Relaxed structures from a DFT study of these cases:
- B in place of one Cu atom 1.0 Å below the Al-terminated θ-CuAl2(001) surface
- B in place of one Cu atom 3.5 Å below the Al-terminated θ-CuAl2(001) surface

They can include metastable forms, forms that only their symmetry keeps from distorting, and reference structures, such as a clean host or a free molecule. Many lattices were held, and may come from another functional. Learned potentials proposed many of the starting structures, and made any amorphous part.

A slab (48 Al, 1 B and 19 Cu atoms), relaxed in rev-vdW-DF2 with the first 24 atoms held:
68
Lattice="8.5418 0 0 0 8.5418 0 0 0 25.7" pbc="T T F"
Al 2.135 0.783 5.5
Al 5.054 2.135 5.5
Al 7.758 2.135 5.5
Al 2.135 3.488 5.5
Al 6.406 5.054 5.5
Al 0.783 6.406 5.5
Al 3.488 6.406 5.5
Al 6.406 7.758 5.5
Cu 0 0 6.717
Cu 4.271 0 6.717
Cu 0 4.271 6.717
Cu 4.271 4.271 6.717
Al 6.406 0.783 7.934
Al 0.783 2.135 7.934
Al 3.488 2.135 7.934
Al 6.406 3.488 7.934
Al 2.135 5.054 7.934
Al 5.054 6.406 7.934
Al 7.758 6.406 7.934
Al 2.135 7.758 7.934
Cu 0 0 9.15
Cu 4.271 0 9.15
Cu 0 4.271 9.15
Cu 4.271 4.271 9.15
Al 2.148 0.763 10.375
Al 5.034 2.123 10.374
Al 7.759 2.137 10.353
Al 2.134 3.488 10.352
Al 6.408 5.054 10.353
Al 0.783 6.405 10.353
Al 3.507 6.419 10.375
Al 6.394 7.779 10.375
Cu 0 0 11.561
Cu 4.271 -0.001 11.588
Cu 0 4.27 11.57
Cu 4.271 4.27 11.561
Al 0.81 2.134 12.722
Al 6.405 3.458 12.721
Al 2.136 5.079 12.722
Al 7.732 6.406 12.721
Al 6.387 0.759 12.765
Al 3.51 2.115 12.765
Al 5.032 6.424 12.764
Al 2.155 7.78 12.764
Cu 0 4.268 13.996
Cu 4.271 4.269 13.974
Cu 0 8.54 13.974
Cu 4.271 8.54 14.086
Al 7.72 2.136 15.056
Al 2.132 3.446 15.055
Al 6.41 5.088 15.055
Al 0.821 6.399 15.055
Al 2.121 0.762 15.207
Al 5.037 2.148 15.207
Al 3.504 6.389 15.205
Al 6.422 7.772 15.205
B 0.001 4.269 16.212
Cu 4.271 4.268 16.478
Cu 0 8.539 16.478
Cu 4.271 8.54 16.684
Al 6.455 1.035 17.404
Al 3.231 2.182 17.405
Al 0.558 2.316 17.422
Al 6.589 3.708 17.42
Al 1.954 4.827 17.42
Al 7.982 6.222 17.42
Al 5.308 6.356 17.403
Al 2.087 7.5 17.404

A slab (48 Al, 1 B and 19 Cu atoms), relaxed in rev-vdW-DF2 with the first 24 atoms held:
68
Lattice="8.5418 0 0 0 8.5418 0 0 0 25.7" pbc="T T F"
Al 2.135 0.783 5.5
Al 5.054 2.135 5.5
Al 7.758 2.135 5.5
Al 2.135 3.488 5.5
Al 6.406 5.054 5.5
Al 0.783 6.406 5.5
Al 3.488 6.406 5.5
Al 6.406 7.758 5.5
Cu 0 0 6.717
Cu 4.271 0 6.717
Cu 0 4.271 6.717
Cu 4.271 4.271 6.717
Al 6.406 0.783 7.934
Al 0.783 2.135 7.934
Al 3.488 2.135 7.934
Al 6.406 3.488 7.934
Al 2.135 5.054 7.934
Al 5.054 6.406 7.934
Al 7.758 6.406 7.934
Al 2.135 7.758 7.934
Cu 0 0 9.15
Cu 4.271 0 9.15
Cu 0 4.271 9.15
Cu 4.271 4.271 9.15
Al 2.13 0.778 10.353
Al 5.043 2.143 10.351
Al 7.765 2.129 10.353
Al 2.145 3.501 10.351
Al 6.398 5.041 10.352
Al 0.778 6.411 10.351
Al 3.502 6.396 10.352
Al 6.413 7.764 10.352
Cu 0.001 -0.001 11.644
Cu 0.001 4.27 11.551
Cu 4.274 4.269 11.573
Cu 4.27 8.54 11.55
Al 6.413 0.795 12.726
Al 0.802 2.128 12.724
Al 7.744 6.41 12.723
Al 2.134 7.735 12.722
Al 3.503 2.143 12.752
Al 6.4 3.493 12.752
Al 2.148 5.038 12.753
Al 5.046 6.395 12.752
B 0.017 8.533 13.802
Cu 0.002 4.268 13.964
Cu 4.272 4.268 14.044
Cu 4.275 8.54 13.964
Al 2.118 0.825 15.015
Al 7.709 2.124 15.022
Al 0.829 6.422 15.019
Al 6.416 7.709 15.025
Al 5.024 2.129 15.201
Al 2.128 3.512 15.196
Al 6.413 5.025 15.192
Al 3.514 6.411 15.193
Cu 8.536 0 16.048
Cu 0 4.271 16.453
Cu 4.268 8.54 16.456
Cu 4.266 4.266 16.631
Al 6.497 0.644 17.366
Al 0.622 2.039 17.375
Al 3.272 2.095 17.396
Al 6.44 3.296 17.402
Al 2.099 5.264 17.394
Al 5.251 6.437 17.4
Al 7.902 6.499 17.368
Al 2.035 7.911 17.372
